Relaxed surfaces of Nb4Ga2O13 (C2/m)

Miller indices refer to the conventional cell with roughly a = 12.7 Å, b = 3.8 Å, c = 10.5 Å, beta = 101.0°. A slab's termination, or an adsorbate's site, needn't be the most stable one. Unless it was free, the lattice is the bulk crystal's, which may come from another functional.

A (001) slab (4 Ga, 8 Nb and 26 O atoms), relaxed in r2SCAN:
38
Lattice="3.8077 0 0 -1.9039 6.3567 0 0 0 33.4064" pbc="T T F"
O 1.904 0.098 7.397
O 1.904 4.018 7.399
O 0 2.366 7.504
Ga 0 4.56 7.673
Nb 1.904 1.897 7.902
O 0 4.503 9.56
O 1.904 1.878 9.686
Nb 0 4.485 11.349
O 0 2.335 11.64
O 1.904 3.995 11.576
O 0 6.352 11.576
Nb 1.904 1.848 11.853
O 0 4.517 13.487
O 1.904 1.798 13.65
Nb 0 4.469 15.275
O 1.904 3.982 15.481
Ga 1.904 1.851 15.556
O 0 2.327 15.799
O 0 6.282 15.809
O 1.904 1.945 17.607
O 0 4.346 17.597
O 0 0.289 17.925
Ga 0 2.42 17.851
Nb 0 6.159 18.131
O 0 2.474 19.756
O 0 6.111 19.919
Nb 0 2.424 21.553
O 0 0.276 21.83
O 1.904 1.937 21.767
O 0 4.277 21.831
Nb 0 6.143 22.058
O 0 2.393 23.721
O 0 6.125 23.846
Nb 0 2.375 25.505
Ga 0 6.069 25.733
O 1.904 1.905 25.902
O 0 0.253 26.007
O 0 4.174 26.009

A (110) slab (6 Ga, 12 Nb and 39 O atoms), relaxed in r2SCAN:
57
Lattice="6.6357 0 0 -1.9976 10.2273 0 0 0 24.8013" pbc="T T F"
O 1.67 6.622 7.453
O 3.545 0.223 7.618
O 5.426 2.137 7.956
O 3.609 8.439 8.012
O 3.468 4.462 8.074
Ga 3.448 6.5 8.17
O 5.337 6.094 8.254
Nb 3.349 10.22 8.306
O 0.636 0.304 8.481
Nb 5.279 3.849 8.592
O 0.504 4.393 8.851
Nb 0.497 6.665 8.871
Nb 2.369 0.341 9.112
O 0.325 8.462 9.141
O 2.423 2.151 9.394
Ga 2.22 4.008 9.495
O 2.449 6.145 9.759
O 4.601 0.041 9.989
O 4.753 3.693 10.307
O 0.266 6.269 10.908
O 2.328 0.033 11.186
O 2.288 4.145 11.472
Ga 2.319 6.213 11.658
O 2.332 8.096 11.847
Nb 2.276 9.891 11.979
O 4.171 5.884 12.057
O 4.308 1.784 12.178
Nb 4.269 3.568 12.278
O 4.092 10.121 12.401
Nb -0.723 6.446 12.523
O -0.762 8.23 12.623
O -0.626 4.13 12.744
Nb 1.27 0.123 12.822
O 1.214 1.918 12.954
Ga 1.227 3.8 13.143
O 1.258 5.869 13.329
O 1.218 9.981 13.615
O 3.28 3.745 13.893
O -1.208 6.321 14.494
O -1.055 9.973 14.812
O 1.097 3.868 15.043
Ga 1.326 6.006 15.306
O 1.123 7.863 15.407
O 3.221 1.552 15.66
Nb 1.176 9.673 15.689
Nb 3.048 3.349 15.93
O 3.042 5.621 15.951
Nb 4.902 6.165 16.209
O 2.91 9.71 16.32
O 4.845 3.92 16.547
Nb -1.801 10.022 16.495
Ga 0.098 3.514 16.631
O 0.077 5.552 16.727
O -0.063 1.575 16.789
O 4.756 7.877 16.845
O 0.001 9.791 17.183
O 1.876 3.392 17.348

A (010) slab (12 Ga, 24 Nb and 78 O atoms), relaxed in r2SCAN with the first 38 atoms held:
114
Lattice="10.4206 0 0 2.544 12.4563 0 0 0 24.2994" pbc="T T F"
O 4.278 1.544 11.198
O 10.844 2.313 11.198
O 6.769 3.123 11.198
Ga 4.786 3.622 11.198
O 2.931 4.041 11.198
Nb 1.162 4.354 11.198
O 9.482 4.796 11.198
Nb 7.72 5.114 11.198
O 5.41 5.46 11.198
O 1.272 6.228 11.198
O 7.554 6.996 11.198
Nb 5.245 7.342 11.198
O 3.483 7.66 11.198
Nb 11.802 8.102 11.198
O 10.033 8.415 11.198
Ga 8.178 8.835 11.198
O 6.196 9.333 11.198
O 2.12 10.143 11.198
O 8.686 10.912 11.198
O 0 0 13.102
O 6.282 0.768 13.102
Nb 3.973 1.114 13.102
O 2.211 1.432 13.102
Nb 10.53 1.874 13.102
O 8.761 2.187 13.102
Ga 6.906 2.606 13.102
O 4.924 3.105 13.102
O 0.848 3.915 13.102
O 7.414 4.684 13.102
O 5.55 7.773 13.102
O 12.116 8.542 13.102
O 8.041 9.351 13.102
Ga 6.058 9.85 13.102
O 4.203 10.27 13.102
Nb 2.434 10.582 13.102
O 10.754 11.024 13.102
Nb 8.992 11.343 13.102
O 6.682 11.688 13.102
O 9.402 4.729 6.91
O 3.562 7.728 6.91
O 5.506 5.437 7.033
O 7.458 7.019 7.033
O 1.272 6.228 7.126
O 2.883 4.076 7.161
O 10.082 8.38 7.161
O 10.884 2.471 7.353
Nb 1.098 4.33 7.413
Nb 7.665 5.053 7.406
Nb 5.3 7.403 7.406
Nb 11.867 8.127 7.413
O 2.081 9.986 7.353
O 4.297 1.785 7.454
O 6.751 3.307 7.455
Ga 4.758 3.636 7.504
Ga 8.207 8.82 7.504
O 6.214 9.149 7.455
O 8.667 10.671 7.454
O 0 0 9.072
Nb 10.591 1.874 9.14
Nb 2.373 10.582 9.14
O 6.276 0.743 9.215
Nb 3.996 1.179 9.184
O 0.856 4.097 9.243
O 7.629 5.055 9.214
O 5.336 7.401 9.214
O 12.109 8.36 9.243
Nb 8.969 11.278 9.184
O 6.689 11.713 9.215
O 2.203 1.515 9.297
O 8.798 2.278 9.253
Ga 6.935 2.477 9.296
Ga 6.029 9.979 9.296
O 4.167 10.178 9.253
O 10.762 10.941 9.297
O 4.972 3.198 9.356
O 7.992 9.258 9.356
O 6.72 3.03 14.944
O 6.244 9.426 14.944
Ga 4.757 3.751 15.004
O 2.895 3.95 15.046
O 9.49 4.713 15.002
O 3.475 7.743 15.002
O 10.07 8.506 15.046
Ga 8.207 8.705 15.004
O 4.064 1.173 15.085
O 10.837 2.132 15.056
Nb 7.697 5.049 15.116
O 5.417 5.485 15.084
O 7.548 6.971 15.084
Nb 5.268 7.407 15.116
O 2.128 10.325 15.056
O 8.901 11.283 15.085
Nb 1.101 4.354 15.159
O 1.272 6.228 15.227
Nb 11.863 8.102 15.159
Ga 6.935 2.592 16.795
O 4.942 2.921 16.844
O 7.395 4.443 16.845
O 5.569 8.013 16.845
O 8.023 9.536 16.844
Ga 6.03 9.864 16.795
Nb 4.028 1.175 16.893
Nb 10.595 1.898 16.887
O 0.809 3.757 16.946
O 12.156 8.699 16.946
Nb 2.37 10.558 16.887
Nb 8.937 11.281 16.893
O 8.81 2.152 17.138
O 4.155 10.304 17.138
O 0 0 17.173
O 6.186 0.791 17.267
O 6.778 11.665 17.267
O 2.29 1.5 17.39
O 10.674 10.957 17.39

A (001) slab (16 Ga, 32 Nb and 104 O atoms), relaxed in r2SCAN:
152
Lattice="7.6155 0 0 0 12.7134 0 0 0 33.4064" pbc="T T F"
O 7.199 2.566 7.282
O 0.232 6.205 7.309
O 6.117 8.923 7.282
O 5.469 12.561 7.309
O 2.229 0.128 7.35
O 4.061 2.563 7.372
O 1.907 3.809 7.436
O 3.472 6.484 7.35
O 1.641 8.919 7.372
O 3.794 10.166 7.436
O 5.622 4.682 7.592
O 0.08 11.038 7.592
Ga 5.662 1.645 7.651
Ga 2.333 1.935 7.71
Ga 0.039 8.002 7.651
Ga 3.368 8.292 7.71
Nb 7.563 4.418 7.872
Nb 3.78 4.69 7.875
Nb 5.754 10.775 7.872
Nb 1.922 11.047 7.875
O 5.681 1.764 9.547
O 1.943 1.878 9.537
O 0.02 8.121 9.547
O 3.758 8.235 9.537
O 0.014 4.441 9.667
O 3.689 4.603 9.657
O 5.688 10.798 9.667
O 2.012 10.96 9.657
Nb 1.882 1.884 11.338
Nb 5.69 1.871 11.329
Nb 0.011 8.228 11.329
Nb 3.819 8.24 11.338
O 3.793 2.38 11.542
O 7.599 2.353 11.544
O 1.909 8.737 11.542
O 5.717 8.709 11.544
O 1.862 0.027 11.579
O 5.696 0.004 11.584
O 1.888 4.028 11.643
O 5.689 4.024 11.575
O 0.006 6.361 11.584
O 3.839 6.384 11.579
O 0.012 10.381 11.575
O 3.813 10.385 11.643
Nb 3.793 4.522 11.824
Nb 7.597 4.512 11.817
Nb 1.909 10.879 11.824
Nb 5.72 10.869 11.817
O 1.914 1.864 13.463
O 5.694 1.85 13.465
O 0.007 8.207 13.465
O 3.787 8.22 13.463
O 7.577 4.537 13.619
O 3.81 4.563 13.621
O 1.892 10.92 13.621
O 5.74 10.894 13.619
Nb 1.9 1.897 15.253
Nb 5.705 1.894 15.253
Nb 3.802 8.254 15.253
Nb 7.612 8.25 15.253
O 3.802 2.383 15.465
O 7.61 2.371 15.456
Ga 3.802 4.511 15.529
Ga 7.609 4.509 15.522
O 1.899 8.74 15.465
O 5.706 8.728 15.456
Ga 1.899 10.868 15.529
Ga 5.708 10.866 15.522
O 1.901 0.082 15.779
O 5.703 0.078 15.782
O 1.896 4.037 15.771
O 5.707 4.033 15.778
O 3.8 6.439 15.779
O 7.613 6.434 15.782
O 3.805 10.394 15.771
O 7.609 10.39 15.778
O 1.896 2.017 17.572
O 5.709 2.013 17.575
O 3.802 4.419 17.576
O 7.613 4.415 17.583
O 3.806 8.374 17.572
O 7.608 8.37 17.575
O 1.9 10.775 17.576
O 5.704 10.771 17.583
Ga 1.9 3.943 17.831
Ga 5.707 3.941 17.825
Ga 3.801 10.3 17.831
Ga 7.61 10.297 17.825
O 1.899 6.08 17.898
O 5.707 6.069 17.889
O 3.803 12.437 17.898
O 7.61 12.426 17.889
Nb 1.897 0.201 18.101
Nb 5.707 0.198 18.1
Nb 3.804 6.558 18.101
Nb 7.609 6.555 18.1
O 1.932 3.915 19.735
O 5.699 3.889 19.732
O 0.002 10.245 19.732
O 3.769 10.271 19.735
O 1.886 0.245 19.888
O 5.722 0.231 19.89
O 3.815 6.602 19.888
O 7.595 6.588 19.89
Nb 1.912 3.94 21.537
Nb 5.716 3.93 21.529
Nb 3.789 10.296 21.537
Nb 7.6 10.286 21.529
O 0.005 4.423 21.711
O 5.696 10.78 21.711
O 1.888 2.091 21.77
O 5.67 2.068 21.775
O 3.82 4.428 21.779
O 1.91 6.099 21.809
O 5.716 6.072 21.811
O 0.032 8.425 21.775
O 3.813 8.448 21.77
O 1.881 10.784 21.779
O 7.6 12.428 21.811
O 3.792 12.456 21.809
Nb 1.882 0.224 22.025
Nb 5.69 0.211 22.016
Nb 0.011 6.568 22.016
Nb 3.819 6.58 22.025
O 5.82 3.849 23.696
O 1.88 4.01 23.686
O 7.497 10.205 23.696
O 3.821 10.367 23.686
O 5.751 0.217 23.817
O 1.873 0.331 23.806
O 7.566 6.574 23.817
O 3.828 6.688 23.806
Nb 5.729 3.762 25.479
Nb 1.946 4.033 25.482
Nb 7.587 10.118 25.479
Nb 3.755 10.39 25.482
Ga 6.141 0.16 25.644
Ga 7.176 6.516 25.644
Ga 1.855 0.45 25.703
Ga 3.847 6.807 25.703
O 3.887 3.77 25.762
O 1.814 10.127 25.762
O 7.602 4.642 25.917
O 5.715 10.999 25.917
O 6.037 1.967 26.003
O 1.662 2.247 26.044
O 5.448 5.889 25.982
O 7.28 8.324 26.003
O 4.04 8.604 26.044
O 0.253 12.246 25.982
O 2.31 5.886 26.071
O 3.392 12.242 26.071
